Relaxed structures from a DFT study of O on F's site next to interstitial H in CaF2 (Fm-3m)

They can include metastable forms and reference structures, such as a clean host or a free molecule. Learned potentials proposed many of the starting structures, and made any amorphous part.

A periodic cell (Ca40F79HO, charge +2), relaxed in HSE06:
121
Lattice="-5.4676 8.2014 8.2014 -8.2014 8.2014 -5.4676 -8.2014 -5.4676 8.2014" pbc="T T T"
Ca -8.185 8.182 -5.441
F -6.758 6.834 -4.099
Ca -8.193 5.462 -2.728
F -6.832 4.095 -1.35
F -9.6 6.829 -1.378
F -6.887 6.834 -1.365
F -9.607 9.572 -1.378
F -4.157 4.071 -1.274
Ca -2.76 2.684 0.05
Ca -8.199 2.76 0.002
Ca -10.945 5.487 -0.028
Ca -8.243 8.178 -0.025
Ca -10.981 10.928 -0.032
Ca -5.558 5.472 0.089
F -6.76 1.384 1.295
F -12.327 4.126 1.327
F -9.634 9.536 1.327
F -4.093 1.364 1.366
F -1.374 1.361 1.367
F -14.978 4.036 1.395
F -9.595 4.118 1.351
F -6.87 4.094 1.407
F -4.116 4.101 1.388
F -12.339 6.838 1.357
F -9.591 6.826 1.369
F -6.87 6.831 1.389
F -12.35 9.563 1.36
F -12.283 12.301 1.37
Ca -11.029 2.838 2.632
Ca -2.741 -0.005 2.735
Ca -5.467 2.766 2.743
Ca -8.221 5.464 2.74
Ca -10.973 8.164 2.723
Ca -13.667 5.486 2.753
Ca -13.635 10.945 2.761
F -6.856 -1.404 4.067
F -4.134 -1.361 4.095
F -12.188 1.419 4.093
F -6.985 1.419 4.071
F -4.183 1.364 4.094
F -9.576 3.84 4.103
F -15.057 4.124 4.102
F -12.321 4.125 4.083
F -4.105 4.107 4.098
F -6.831 4.163 4.134
F -9.574 6.743 4.102
F -15.038 6.847 4.121
F -12.307 6.832 4.106
F -6.832 6.902 4.098
F -9.572 9.522 4.067
F -12.299 9.56 4.101
F -15.009 12.298 4.107
F -12.242 12.303 4.109
F -14.993 15.036 4.108
F -15.018 9.568 4.152
O -9.259 -0.131 4.615
Ca -5.484 -0.004 5.467
Ca -13.735 2.808 5.473
Ca -16.428 5.471 5.471
Ca -10.938 5.455 5.477
Ca -5.439 5.507 5.468
Ca -13.655 8.192 5.501
Ca -8.187 8.203 5.455
Ca -16.379 10.943 5.473
Ca -10.96 10.886 5.469
H -9.159 -0.47 5.62
Ca -8.103 2.86 5.562
Ca -11.393 0.085 5.655
F -9.696 1.419 6.535
F -9.501 -1.227 6.66
F -6.861 -1.391 6.832
F -15.064 4.112 6.831
F -12.301 4.109 6.819
F -17.775 6.837 6.81
F -12.289 6.824 6.822
F -9.537 6.84 6.81
F -6.813 6.876 6.833
F -17.743 9.548 6.787
F -12.29 9.56 6.824
F -9.532 9.572 6.808
F -17.75 12.29 6.82
F -15.025 12.297 6.833
F -12.47 1.446 6.936
F -6.888 1.37 6.859
F -9.537 4.132 6.857
F -6.782 4.139 6.87
F -15.037 6.83 6.866
F -15.024 9.56 6.948
Ca -10.87 8.188 8.142
Ca -10.945 2.782 8.209
Ca -13.672 5.448 8.184
Ca -8.166 5.495 8.222
Ca -16.4 8.173 8.206
Ca -19.099 10.889 8.163
Ca -8.135 0.015 8.276
F -9.573 -1.367 9.478
F -9.559 1.372 9.457
F -15.074 4.081 9.544
F -12.218 6.806 9.497
F -17.742 9.559 9.54
F -12.304 1.372 9.581
F -12.312 4.106 9.565
F -9.552 4.094 9.566
F -17.766 6.81 9.555
F -14.997 6.826 9.64
F -9.531 6.834 9.559
F -20.473 9.557 9.569
F -14.991 9.58 9.838
Ca -13.425 8.194 10.73
Ca -16.513 5.352 10.817
Ca -10.937 0.004 10.915
Ca -13.67 2.733 10.913
Ca -10.886 5.44 10.915
Ca -19.136 8.193 10.899
F -12.29 1.362 12.293
F -12.261 4.053 12.295
F -15.018 4.241 12.282
F -17.687 6.825 12.325
F -14.941 6.77 12.27
Ca -13.496 5.28 13.722
F -14.995 4.163 15.043

A periodic cell (Ca40F79HO, charge +1, net moment 1 μB), relaxed in HSE06:
121
Lattice="-5.4676 8.2014 8.2014 -8.2014 8.2014 -5.4676 -8.2014 -5.4676 8.2014" pbc="T T T"
F -6.832 6.838 -4.103
Ca -8.193 5.467 -2.737
F -6.833 4.099 -1.372
F -4.102 4.101 -1.372
F -9.563 6.837 -1.374
F -6.838 6.831 -1.365
F -9.562 9.576 -1.387
Ca -8.185 2.735 0
Ca -2.744 2.74 -0.009
Ca -10.898 5.467 -0.005
Ca -5.477 5.466 0.004
Ca -8.205 8.2 -0.005
Ca -10.932 10.951 -0.006
F -1.336 1.393 1.342
F -12.327 9.579 1.349
F -6.82 1.368 1.368
F -4.079 1.376 1.358
F -12.239 4.032 1.38
F -9.548 4.09 1.372
F -6.824 4.099 1.369
F -4.092 4.108 1.366
F -12.287 6.798 1.388
F -9.571 6.832 1.369
F -6.851 6.833 1.367
F -9.595 9.563 1.351
F -12.314 12.337 1.373
H -15.079 6.767 2.391
Ca -2.714 0.002 2.714
Ca -10.87 2.669 2.734
Ca -5.461 2.745 2.723
Ca -16.4 2.752 2.742
Ca -8.195 5.462 2.736
Ca -10.927 8.199 2.731
Ca -13.669 10.919 2.747
Ca -13.398 5.292 2.824
F -15.052 6.828 3.825
F -6.838 -1.365 4.134
F -4.079 -1.362 4.095
F -12.298 1.347 4.096
F -9.542 1.334 4.112
F -6.803 1.373 4.108
F -4.072 1.377 4.077
F -14.958 4.105 4.102
F -9.532 4.081 4.109
F -6.823 4.101 4.11
F -4.106 4.104 4.112
F -12.301 6.796 4.139
F -9.579 6.823 4.105
F -6.842 6.832 4.109
F -12.33 9.546 4.085
F -15.11 9.566 4.111
F -9.592 9.561 4.091
F -15.037 12.301 4.105
F -12.31 12.286 4.093
F -15.021 15.054 4.094
F -12.192 4.019 4.162
Ca -5.379 0.021 5.39
Ca -10.966 -0.001 5.453
Ca -13.667 2.702 5.497
Ca -8.2 2.722 5.451
Ca -16.416 5.45 5.46
Ca -10.89 5.465 5.514
Ca -5.478 5.468 5.475
Ca -13.651 8.229 5.471
Ca -8.215 8.187 5.464
Ca -10.934 10.937 5.463
Ca -16.41 10.974 5.502
F -15.036 6.84 6.707
O -6.835 -1.431 6.847
F -9.578 -1.324 6.838
F -12.314 1.368 6.845
F -9.631 1.437 6.843
F -6.837 3.995 6.841
F -15.044 4.104 6.824
F -12.317 4.12 6.847
F -17.768 6.838 6.829
F -12.3 6.848 6.847
F -9.555 6.84 6.848
F -6.825 6.804 6.845
F -17.774 9.582 6.844
F -15.029 9.574 6.833
F -12.296 9.57 6.822
F -9.556 9.572 6.828
F -15.032 12.307 6.839
F -6.789 -3.829 6.856
F -6.881 1.101 6.854
F -9.56 4.114 6.854
F -17.781 12.324 6.855
Ca -10.997 2.794 8.218
Ca -13.683 5.48 8.189
Ca -8.195 5.463 8.217
Ca -16.405 8.204 8.183
Ca -10.926 8.207 8.207
Ca -19.124 10.945 8.184
Ca -8.456 0.185 8.286
F -15.042 6.836 9.515
F -9.578 -1.322 9.59
F -12.337 1.375 9.575
F -9.668 1.452 9.627
F -15.053 4.105 9.553
F -12.328 4.123 9.584
F -9.578 4.127 9.585
F -17.779 6.834 9.555
F -12.301 6.838 9.581
F -9.563 6.843 9.574
F -17.761 9.55 9.563
F -15.013 9.55 9.564
F -20.497 9.682 9.571
Ca -13.695 2.725 10.925
Ca -16.435 5.465 10.899
Ca -10.942 5.476 10.94
Ca -19.139 8.209 10.93
Ca -13.654 8.193 10.922
Ca -10.982 0.01 10.974
F -12.313 1.369 12.32
F -15.082 4.088 12.271
F -12.334 4.09 12.316
F -17.782 6.829 12.292
F -15.062 6.827 12.261
Ca -13.772 5.442 13.571
F -15.015 4.093 15.01

A periodic cell (Ca40F79HO), relaxed in HSE06:
121
Lattice="-5.4676 8.2014 8.2014 -8.2014 8.2014 -5.4676 -8.2014 -5.4676 8.2014" pbc="T T T"
F -6.831 6.837 -4.103
F -6.838 4.1 -1.365
F -9.568 6.829 -1.371
F -6.837 6.829 -1.371
F -9.564 9.566 -1.374
F -4.112 4.102 -1.345
Ca -2.731 2.73 0.006
Ca -10.936 5.461 -0.001
Ca -5.479 5.467 0.014
Ca -8.203 8.186 -0.014
Ca -10.934 10.934 0
F -9.584 9.534 1.35
F -6.802 1.382 1.351
F -4.09 1.367 1.366
F -1.362 1.367 1.36
F -12.307 4.096 1.366
F -9.57 4.091 1.366
F -6.837 4.101 1.371
F -4.098 4.105 1.374
F -12.308 6.829 1.363
F -9.572 6.82 1.364
F -6.838 6.83 1.368
F -12.306 9.567 1.367
F -12.298 12.301 1.367
Ca -8.107 0.017 2.715
Ca -2.729 -0.002 2.731
Ca -10.931 2.733 2.74
Ca -5.452 2.745 2.735
Ca -13.681 5.464 2.721
Ca -8.204 5.465 2.736
Ca -10.948 8.185 2.732
Ca -13.673 10.936 2.733
F -6.806 -1.362 4.093
F -4.09 -1.367 4.099
F -12.291 1.356 4.12
F -9.566 1.411 4.103
F -6.813 1.376 4.098
F -4.092 1.369 4.1
F -15.036 4.101 4.093
F -12.306 4.097 4.097
F -9.568 4.118 4.103
F -6.831 4.099 4.102
F -4.096 4.104 4.105
F -15.037 6.834 4.087
F -12.308 6.828 4.096
F -9.572 6.836 4.099
F -6.834 6.824 4.101
F -15.036 9.569 4.103
F -12.305 9.565 4.096
F -9.58 9.55 4.096
F -15.046 12.301 4.101
F -12.325 12.3 4.101
F -15.031 15.038 4.096
Ca -5.461 0.001 5.471
Ca -13.671 2.735 5.464
Ca -8.204 2.739 5.466
Ca -16.401 5.467 5.464
Ca -10.938 5.467 5.464
Ca -5.466 5.468 5.47
Ca -13.669 8.2 5.464
Ca -8.201 8.195 5.469
Ca -16.403 10.933 5.472
Ca -10.942 10.937 5.463
Ca -13.671 13.667 5.462
Ca -10.954 0.018 5.563
F -6.85 -4.087 6.818
F -6.846 -1.359 6.819
F -6.838 1.371 6.833
F -15.036 4.097 6.828
F -12.301 4.104 6.831
F -9.569 4.104 6.838
F -6.833 4.105 6.835
F -17.768 6.832 6.842
F -15.034 6.832 6.81
F -12.299 6.837 6.829
F -9.565 6.834 6.831
F -6.833 6.838 6.833
F -17.77 9.57 6.843
F -15.036 9.567 6.838
F -12.304 9.567 6.829
F -9.568 9.571 6.829
F -17.772 12.3 6.835
F -15.037 12.3 6.834
F -9.573 -1.361 6.863
F -12.318 1.383 6.867
F -9.572 1.379 6.856
Ca -8.197 0.002 8.208
Ca -10.937 2.747 8.215
Ca -13.671 5.47 8.193
Ca -8.199 5.468 8.201
Ca -16.397 8.195 8.201
Ca -10.921 8.203 8.187
Ca -19.143 10.941 8.205
Ca -13.669 10.934 8.199
F -15.033 6.831 9.521
F -9.568 -1.365 9.58
F -12.301 1.367 9.58
F -9.568 1.37 9.577
F -15.038 4.08 9.555
F -12.306 4.106 9.568
F -9.569 4.103 9.572
F -17.759 6.815 9.581
F -12.281 6.838 9.555
F -9.56 6.836 9.565
F -20.501 9.572 9.569
F -17.762 9.559 9.579
F -15.017 9.555 9.579
Ca -10.93 0.003 10.942
Ca -13.664 2.727 10.937
Ca -16.42 5.373 10.916
Ca -10.927 5.465 10.936
Ca -19.138 8.196 10.942
H -15.664 7.463 11.676
O -15.111 6.908 12.227
F -12.301 1.37 12.307
F -15.041 4.072 12.295
F -12.31 4.11 12.295
F -17.816 6.834 12.305
Ca -13.709 5.508 13.627
F -15.043 4.112 15.023
Ca -13.668 2.742 16.391

A periodic cell (Ca40F79HO, charge +2), relaxed in DD-r2SCAN (45.6% exact exchange):
121
Lattice="-5.4035 8.1053 8.1053 -8.1053 8.1053 -5.4035 -8.1053 -5.4035 8.1053" pbc="T T T"
Ca -8.089 8.088 -5.376
F -6.679 6.753 -4.047
Ca -8.098 5.401 -2.696
F -9.485 6.753 -1.362
F -9.491 9.464 -1.361
F -4.13 4.013 -1.251
F -6.759 4.05 -1.336
F -6.795 6.756 -1.347
Ca -8.106 2.728 0
Ca -2.72 2.662 0.04
Ca -10.821 5.426 -0.027
Ca -8.144 8.087 -0.023
Ca -10.847 10.804 -0.028
Ca -5.494 5.41 0.089
F -6.675 1.376 1.275
F -4.045 1.352 1.349
F -12.188 4.085 1.312
F -9.485 4.069 1.339
F -12.202 6.761 1.34
F -9.518 9.426 1.313
F -12.199 9.454 1.344
F -1.355 1.35 1.351
F -6.793 4.048 1.392
F -4.064 4.059 1.37
F -9.482 6.746 1.353
F -6.795 6.758 1.376
F -12.138 12.162 1.356
Ca -10.902 2.805 2.605
Ca -2.709 0 2.703
Ca -5.399 2.737 2.707
Ca -13.515 5.426 2.719
Ca -8.127 5.402 2.711
Ca -10.844 8.072 2.692
Ca -13.476 10.817 2.728
F -6.796 -1.383 4.018
F -4.093 -1.341 4.046
F -6.9 1.4 4.021
F -4.128 1.352 4.045
F -12.177 4.072 4.036
F -9.465 9.418 4.022
F -12.033 1.395 4.06
F -9.463 3.812 4.058
F -14.878 4.077 4.057
F -6.749 4.11 4.085
F -4.057 4.065 4.051
F -12.165 6.748 4.058
F -9.464 6.679 4.055
F -14.868 6.77 4.067
F -6.753 6.815 4.051
F -12.159 9.445 4.054
F -14.847 9.459 4.089
F -14.833 12.156 4.062
F -12.097 12.16 4.062
F -14.821 14.864 4.063
O -9.124 -0.103 4.55
Ca -5.421 0.003 5.4
Ca -13.565 2.768 5.411
Ca -16.234 5.411 5.408
Ca -10.809 5.39 5.411
Ca -5.374 5.444 5.407
Ca -13.502 8.097 5.43
Ca -8.093 8.107 5.391
Ca -16.19 10.813 5.411
Ca -10.834 10.759 5.408
H -8.997 -0.399 5.52
Ca -8.003 2.828 5.498
Ca -11.238 0.061 5.611
F -9.549 1.374 6.508
F -9.42 -1.238 6.577
F -6.799 -1.359 6.744
F -12.154 4.059 6.741
F -12.146 6.744 6.741
F -17.566 6.761 6.739
F -9.425 6.752 6.73
F -17.536 9.44 6.725
F -12.151 9.448 6.748
F -9.42 9.46 6.726
F -17.547 12.149 6.742
F -6.702 -4.106 6.786
F -6.797 1.357 6.769
F -14.885 4.064 6.754
F -9.427 4.073 6.777
F -6.7 4.093 6.793
F -14.862 6.752 6.788
F -6.734 6.791 6.754
F -14.85 9.45 6.849
F -14.854 12.158 6.756
F -12.309 1.428 6.862
Ca -10.741 8.095 8.044
Ca -10.817 2.747 8.121
Ca -13.51 5.383 8.086
Ca -8.072 5.431 8.128
Ca -16.208 8.085 8.114
Ca -18.881 10.771 8.074
Ca -8.061 0.023 8.165
F -9.462 -1.344 9.376
F -9.452 1.362 9.373
F -14.893 4.038 9.434
F -17.557 6.737 9.448
F -12.07 6.721 9.378
F -9.423 6.758 9.448
F -17.537 9.452 9.441
F -12.163 1.358 9.471
F -9.438 4.049 9.454
F -12.168 4.059 9.456
F -14.82 6.747 9.536
F -20.233 9.452 9.461
F -14.819 9.466 9.699
Ca -13.263 8.097 10.591
Ca -16.315 5.297 10.697
Ca -10.808 0.008 10.794
Ca -13.512 2.705 10.79
Ca -10.763 5.378 10.789
Ca -18.906 8.1 10.781
F -14.85 4.198 12.142
F -14.776 6.734 12.136
F -12.149 1.354 12.151
F -12.124 4.015 12.153
F -17.473 6.744 12.185
Ca -13.359 5.231 13.565
F -14.825 4.098 14.868

A periodic cell (Ca40F79HO, charge +1, net moment 1 μB), relaxed in DD-r2SCAN (45.6% exact exchange):
121
Lattice="-5.4035 8.1053 8.1053 -8.1053 8.1053 -5.4035 -8.1053 -5.4035 8.1053" pbc="T T T"
F -6.75 6.762 -4.056
F -6.75 4.048 -1.357
F -4.05 4.051 -1.356
F -9.45 6.754 -1.359
F -9.449 9.461 -1.368
F -6.758 6.748 -1.349
Ca -8.089 2.7 -0.001
Ca -2.71 2.705 -0.008
Ca -10.772 5.399 -0.007
Ca -5.412 5.399 0.004
Ca -8.109 8.101 -0.004
Ca -10.802 10.821 -0.005
F -4.032 1.357 1.342
F -1.32 1.374 1.327
F -9.479 9.449 1.338
F -12.176 9.456 1.334
F -6.74 1.349 1.354
F -12.089 3.983 1.359
F -9.435 4.039 1.356
F -6.744 4.05 1.352
F -4.041 4.059 1.351
F -12.16 6.712 1.367
F -9.464 6.749 1.353
F -6.772 6.751 1.35
F -12.17 12.173 1.357
H -14.861 6.751 2.409
Ca -2.678 0.001 2.679
Ca -10.742 2.636 2.704
Ca -16.2 2.721 2.702
Ca -5.396 2.713 2.69
Ca -8.1 5.395 2.705
Ca -10.802 8.099 2.7
Ca -13.514 10.787 2.71
Ca -13.251 5.216 2.786
F -14.859 6.755 3.805
F -4.027 -1.346 4.044
F -12.153 1.329 4.049
F -4.019 1.365 4.025
F -12.185 9.433 4.038
F -9.477 9.446 4.044
F -12.166 12.142 4.044
F -14.841 14.873 4.043
F -6.754 -1.352 4.106
F -9.426 1.316 4.066
F -6.722 1.352 4.059
F -12.051 3.964 4.114
F -9.424 4.032 4.062
F -6.745 4.048 4.061
F -14.787 4.064 4.057
F -4.06 4.057 4.065
F -12.157 6.712 4.084
F -9.468 6.741 4.056
F -6.762 6.748 4.061
F -14.934 9.445 4.062
F -14.861 12.149 4.058
Ca -5.31 0.03 5.322
Ca -10.835 -0.004 5.389
Ca -13.506 2.669 5.434
Ca -8.1 2.69 5.394
Ca -16.222 5.387 5.399
Ca -10.764 5.397 5.447
Ca -5.414 5.403 5.414
Ca -13.493 8.127 5.407
Ca -8.12 8.09 5.402
Ca -16.22 10.843 5.439
Ca -10.807 10.806 5.398
Ca -13.5 13.506 5.398
F -14.861 6.758 6.646
F -14.867 4.054 6.745
F -17.56 6.756 6.747
F -12.152 9.454 6.744
F -9.447 9.458 6.749
F -6.712 -3.833 6.776
O -6.755 -1.354 6.806
F -9.455 -1.312 6.76
F -6.795 1.13 6.777
F -12.168 1.349 6.766
F -9.523 1.417 6.758
F -6.756 3.973 6.762
F -12.174 4.071 6.765
F -9.446 4.058 6.775
F -6.746 6.738 6.764
F -12.157 6.765 6.764
F -9.444 6.756 6.768
F -17.567 9.467 6.767
F -14.854 9.46 6.751
F -17.574 12.178 6.776
F -14.854 12.161 6.759
Ca -10.869 2.761 8.122
Ca -13.523 5.415 8.097
Ca -8.097 5.401 8.12
Ca -16.212 8.107 8.09
Ca -10.798 8.108 8.111
Ca -18.908 10.816 8.097
Ca -8.361 0.186 8.186
F -14.875 4.055 9.443
F -17.569 6.755 9.443
F -14.865 6.754 9.417
F -9.46 -1.309 9.477
F -12.191 1.357 9.463
F -9.558 1.438 9.519
F -12.185 4.074 9.473
F -9.465 4.077 9.472
F -12.156 6.755 9.474
F -9.45 6.761 9.462
F -17.554 9.44 9.454
F -14.835 9.434 9.45
F -20.259 9.534 9.458
Ca -10.852 0.011 10.848
Ca -13.534 2.692 10.799
Ca -16.24 5.399 10.776
Ca -10.812 5.41 10.814
Ca -18.917 8.107 10.801
Ca -13.494 8.095 10.799
F -14.903 4.038 12.131
F -17.572 6.745 12.148
F -14.882 6.744 12.126
F -12.172 1.358 12.176
F -12.188 4.046 12.169
Ca -13.603 5.371 13.422
F -14.845 4.051 14.838

A periodic cell (Ca40F79HO), relaxed in DD-r2SCAN (45.6% exact exchange):
121
Lattice="-5.4035 8.1053 8.1053 -8.1053 8.1053 -5.4035 -8.1053 -5.4035 8.1053" pbc="T T T"
F -6.752 6.758 -4.055
F -9.455 6.749 -1.354
F -6.756 6.75 -1.354
F -9.452 9.455 -1.356
F -6.759 4.053 -1.348
F -4.066 4.054 -1.33
Ca -8.105 2.702 -0.001
Ca -2.7 2.7 0.007
Ca -10.808 5.398 0
Ca -5.415 5.404 0.014
Ca -8.107 8.091 -0.013
Ca -10.806 10.806 0.001
F -6.723 1.367 1.335
F -1.347 1.352 1.347
F -12.164 6.749 1.349
F -9.459 6.742 1.349
F -9.472 9.424 1.335
F -4.043 1.351 1.352
F -12.162 4.049 1.351
F -9.458 4.045 1.351
F -6.757 4.053 1.356
F -4.05 4.058 1.358
F -6.759 6.751 1.353
F -12.161 9.456 1.353
F -12.155 12.158 1.352
Ca -8.015 0.019 2.683
Ca -2.697 -0.001 2.7
Ca -10.804 2.703 2.708
Ca -5.389 2.713 2.704
Ca -13.521 5.401 2.691
Ca -8.108 5.401 2.705
Ca -10.82 8.09 2.701
Ca -13.512 10.808 2.702
F -6.722 -1.343 4.045
F -12.162 4.05 4.05
F -14.86 4.053 4.047
F -12.165 6.748 4.049
F -14.86 6.755 4.044
F -12.162 9.453 4.05
F -14.855 14.862 4.049
F -4.041 -1.35 4.053
F -12.148 1.34 4.072
F -9.455 1.387 4.055
F -6.734 1.363 4.053
F -4.045 1.353 4.053
F -9.457 4.066 4.055
F -6.751 4.052 4.055
F -4.048 4.057 4.058
F -6.754 6.744 4.054
F -9.46 6.754 4.052
F -9.47 9.438 4.05
F -14.86 9.458 4.057
F -14.867 12.158 4.054
F -12.175 12.157 4.053
Ca -5.397 0.002 5.407
Ca -13.511 2.704 5.401
Ca -8.107 2.707 5.404
Ca -16.21 5.404 5.402
Ca -10.81 5.403 5.402
Ca -5.402 5.405 5.407
Ca -13.509 8.105 5.401
Ca -8.105 8.099 5.406
Ca -16.211 10.806 5.409
Ca -10.812 10.809 5.401
Ca -13.511 13.508 5.399
Ca -10.826 0.02 5.496
F -6.77 -4.038 6.738
F -6.765 -1.343 6.742
F -14.86 4.05 6.749
F -14.858 6.753 6.737
F -12.155 6.758 6.75
F -9.463 -1.342 6.788
F -12.175 1.368 6.786
F -9.459 1.365 6.777
F -6.757 1.355 6.755
F -12.158 4.057 6.753
F -9.457 4.057 6.758
F -6.753 4.057 6.756
F -17.56 6.753 6.763
F -9.453 6.753 6.752
F -6.753 6.758 6.755
F -17.562 9.458 6.763
F -14.859 9.456 6.759
F -12.159 9.456 6.75
F -9.455 9.46 6.75
F -17.564 12.157 6.756
F -14.861 12.156 6.755
Ca -8.105 -5.394 8.095
Ca -8.101 0.003 8.113
Ca -10.809 2.716 8.12
Ca -13.511 5.406 8.1
Ca -8.103 5.405 8.106
Ca -16.206 8.101 8.106
Ca -10.793 8.108 8.092
Ca -18.919 10.814 8.109
F -14.861 4.033 9.442
F -14.859 6.753 9.42
F -12.137 6.757 9.443
F -9.456 -1.348 9.47
F -12.157 1.352 9.467
F -9.457 1.355 9.466
F -12.161 4.058 9.458
F -9.455 4.056 9.461
F -17.551 6.737 9.47
F -9.449 6.757 9.454
F -17.555 9.449 9.467
F -14.843 9.444 9.468
F -20.261 9.46 9.458
Ca -10.802 0.004 10.815
Ca -13.505 2.696 10.81
Ca -16.23 5.313 10.788
Ca -10.8 5.402 10.809
Ca -18.915 8.102 10.813
H -15.474 7.368 11.546
O -14.927 6.821 12.092
F -12.157 1.354 12.164
F -14.866 4.021 12.151
F -12.166 4.063 12.153
F -17.599 6.755 12.16
Ca -13.548 5.444 13.47
F -14.866 4.064 14.849

A periodic cell (Ca40F79HO, charge +2), relaxed in r2SCAN:
121
Lattice="-5.4383 8.1575 8.1575 -8.1575 8.1575 -5.4383 -8.1575 -5.4383 8.1575" pbc="T T T"
Ca -8.143 8.141 -5.413
F -6.726 6.798 -4.076
Ca -8.149 5.435 -2.714
F -9.542 6.796 -1.372
F -6.837 6.799 -1.358
F -9.551 9.524 -1.371
F -4.155 4.039 -1.264
F -6.804 4.074 -1.344
Ca -8.158 2.743 0.004
Ca -2.738 2.678 0.043
Ca -10.887 5.462 -0.028
Ca -8.195 8.138 -0.024
Ca -10.918 10.874 -0.031
Ca -5.528 5.444 0.088
F -6.726 1.376 1.292
F -12.264 4.111 1.32
F -9.545 4.097 1.346
F -12.279 6.805 1.349
F -9.579 9.488 1.32
F -4.072 1.362 1.357
F -1.364 1.358 1.358
F -6.835 4.072 1.4
F -4.09 4.085 1.377
F -9.542 6.791 1.361
F -6.837 6.799 1.383
F -12.277 9.516 1.353
F -12.219 12.241 1.362
Ca -10.972 2.824 2.62
Ca -2.725 0 2.72
Ca -5.434 2.753 2.724
Ca -8.179 5.438 2.727
Ca -13.599 5.461 2.737
Ca -10.913 8.124 2.709
Ca -13.562 10.888 2.745
F -6.815 -1.393 4.048
F -6.935 1.415 4.049
F -9.524 9.476 4.047
F -4.109 -1.348 4.073
F -12.123 1.408 4.076
F -4.152 1.361 4.071
F -9.523 3.835 4.082
F -14.975 4.104 4.08
F -12.255 4.101 4.062
F -6.791 4.144 4.108
F -4.082 4.091 4.075
F -9.523 6.719 4.081
F -14.959 6.814 4.096
F -12.241 6.794 4.086
F -6.796 6.869 4.075
F -14.94 9.52 4.124
F -12.237 9.506 4.08
F -14.93 12.234 4.086
F -12.178 12.239 4.087
F -14.916 14.959 4.087
O -9.182 -0.076 4.633
Ca -5.455 0.003 5.435
Ca -13.655 2.788 5.443
Ca -16.339 5.445 5.443
Ca -10.877 5.425 5.445
Ca -5.409 5.482 5.439
Ca -8.146 8.162 5.427
Ca -10.905 10.827 5.441
Ca -16.293 10.886 5.445
Ca -8.05 2.847 5.528
Ca -13.585 8.149 5.47
H -9.09 -0.445 5.621
Ca -11.325 0.061 5.627
F -9.609 1.384 6.515
F -9.485 -1.253 6.65
F -6.743 -4.133 6.826
F -6.841 -1.368 6.792
F -6.839 1.369 6.82
F -14.981 4.09 6.795
F -12.234 4.086 6.784
F -9.487 4.097 6.821
F -6.744 4.121 6.834
F -17.679 6.805 6.781
F -14.957 6.796 6.829
F -12.223 6.787 6.786
F -9.487 6.796 6.774
F -6.779 6.837 6.796
F -17.649 9.501 6.758
F -12.228 9.509 6.793
F -9.482 9.52 6.771
F -17.659 12.228 6.786
F -14.949 12.235 6.799
F -12.385 1.437 6.902
F -14.946 9.512 6.899
Ca -13.599 5.42 8.139
Ca -10.814 8.146 8.1
Ca -19.001 10.839 8.122
Ca -8.101 0.022 8.227
Ca -10.889 2.769 8.171
Ca -8.124 5.466 8.179
Ca -16.311 8.136 8.166
F -9.52 -1.353 9.44
F -9.512 1.372 9.417
F -12.155 6.767 9.446
F -12.241 1.368 9.529
F -14.989 4.061 9.493
F -12.245 4.087 9.515
F -9.5 4.076 9.515
F -17.674 6.782 9.504
F -9.484 6.802 9.509
F -20.365 9.514 9.519
F -17.651 9.513 9.495
F -14.92 6.789 9.589
F -14.917 9.525 9.772
Ca -13.361 8.143 10.682
Ca -16.423 5.335 10.762
Ca -19.033 8.153 10.845
Ca -10.878 0.007 10.86
Ca -13.599 2.724 10.856
Ca -10.829 5.416 10.859
F -12.226 1.362 12.226
F -12.201 4.039 12.227
F -14.943 4.237 12.214
F -14.853 6.749 12.207
F -17.597 6.783 12.254
Ca -13.436 5.267 13.648
F -14.918 4.128 14.959
